Relaxed crystal structures

NaSnAs (P63mc), relaxed in rev-vdW-DF2:
{"group": "P6_3mc", "cell": {"a": 4.059, "c": 11.557}, "sites": [["Na", "2b", "1/3", "2/3", 0], ["Sn", "2a", 0, 0, 0.2134], ["As", "2b", "1/3", "2/3", 0.3333]]}

NaGeP (P63mc), relaxed in rev-vdW-DF2:
{"group": "P6_3mc", "cell": {"a": 3.656, "c": 11.277}, "sites": [["Na", "2b", "1/3", "2/3", 0], ["Ge", "2a", 0, 0, 0.2085], ["P", "2b", "1/3", "2/3", 0.3139]]}

KSnAs (P63mc), relaxed in rev-vdW-DF2:
{"group": "P6_3mc", "cell": {"a": 4.161, "c": 12.633}, "sites": [["K", "2b", "1/3", "2/3", 0], ["Sn", "2a", 0, 0, 0.2179], ["As", "2b", "1/3", "2/3", 0.3234]]}

LiGeP (P63mc), relaxed in rev-vdW-DF2:
{"group": "P6_3mc", "cell": {"a": 3.598, "c": 9.997}, "sites": [["Li", "2b", "1/3", "2/3", 0], ["Ge", "2a", 0, 0, 0.2031], ["P", "2b", "1/3", "2/3", 0.3257]]}

LiSnP (P63mc), relaxed in rev-vdW-DF2:
{"group": "P6_3mc", "cell": {"a": 3.88, "c": 10.065}, "sites": [["Li", "2b", "1/3", "2/3", 0], ["Sn", "2a", 0, 0, 0.2275], ["P", "2b", "1/3", "2/3", 0.3665]]}

LiSnP (R-3m), relaxed in rev-vdW-DF2:
{"group": "R-3m", "cell": {"a": 4.099, "c": 25.747}, "sites": [["Li", "6c", 0, 0, 0.698], ["Sn", "6c", 0, 0, 0.1214], ["P", "6c", 0, 0, 0.4017]]}

LiGeP (R-3m), relaxed in rev-vdW-DF2:
{"group": "R-3m", "cell": {"a": 3.873, "c": 24.209}, "sites": [["Li", "6c", 0, 0, 0.6986], ["Ge", "6c", 0, 0, 0.1257], ["P", "6c", 0, 0, 0.409]]}

LiGeP (R3m), relaxed in rev-vdW-DF2:
{"group": "R3m", "cell": {"a": 3.619, "c": 16.34}, "sites": [["Li", "3a", 0, 0, 0.83], ["Ge", "3a", 0, 0, -0.007], ["P", "3a", 0, 0, 0.4016]]}

LiGeP (P3m1), relaxed in rev-vdW-DF2:
{"group": "P3m1", "cell": {"a": 3.578, "c": 5.141}, "sites": [["Li", "1c", "2/3", "1/3", 0], ["Ge", "1a", 0, 0, 0.431], ["P", "1b", "1/3", "2/3", 0.6721]]}

LiGeP (R3m), relaxed in rev-vdW-DF2:
{"group": "R3m", "cell": {"a": 3.592, "c": 15.162}, "sites": [["Li", "3a", 0, 0, 0.202], ["Ge", "3a", 0, 0, 0.0071], ["P", "3a", 0, 0, 0.4219]]}

LiSnN (P63mc), relaxed in rev-vdW-DF2:
{"group": "P6_3mc", "cell": {"a": 3.259, "c": 9.919}, "sites": [["Li", "2b", "1/3", "2/3", 0], ["Sn", "2a", 0, 0, 0.2687], ["N", "2b", "1/3", "2/3", 0.3873]]}

LiGeP (P63mc), relaxed in rev-vdW-DF2:
{"group": "P6_3mc", "cell": {"a": 3.573, "c": 10.296}, "sites": [["Li", "2b", "1/3", "2/3", 0.28], ["Ge", "2b", "1/3", "2/3", -0.0029], ["P", "2a", 0, 0, 0.1185]]}

KSnSb (P63mc), relaxed in rev-vdW-DF2:
{"group": "P6_3mc", "cell": {"a": 4.422, "c": 12.934}, "sites": [["K", "2b", "1/3", "2/3", 0], ["Sn", "2a", 0, 0, 0.201], ["Sb", "2b", "1/3", "2/3", 0.3123]]}

LiGeP (P63mc), relaxed in r2SCAN+rVV10:
{"group": "P6_3mc", "cell": {"a": 3.578, "c": 10.061}, "sites": [["Li", "2b", "1/3", "2/3", 0], ["Ge", "2a", 0, 0, 0.2006], ["P", "2b", "1/3", "2/3", 0.3195]]}
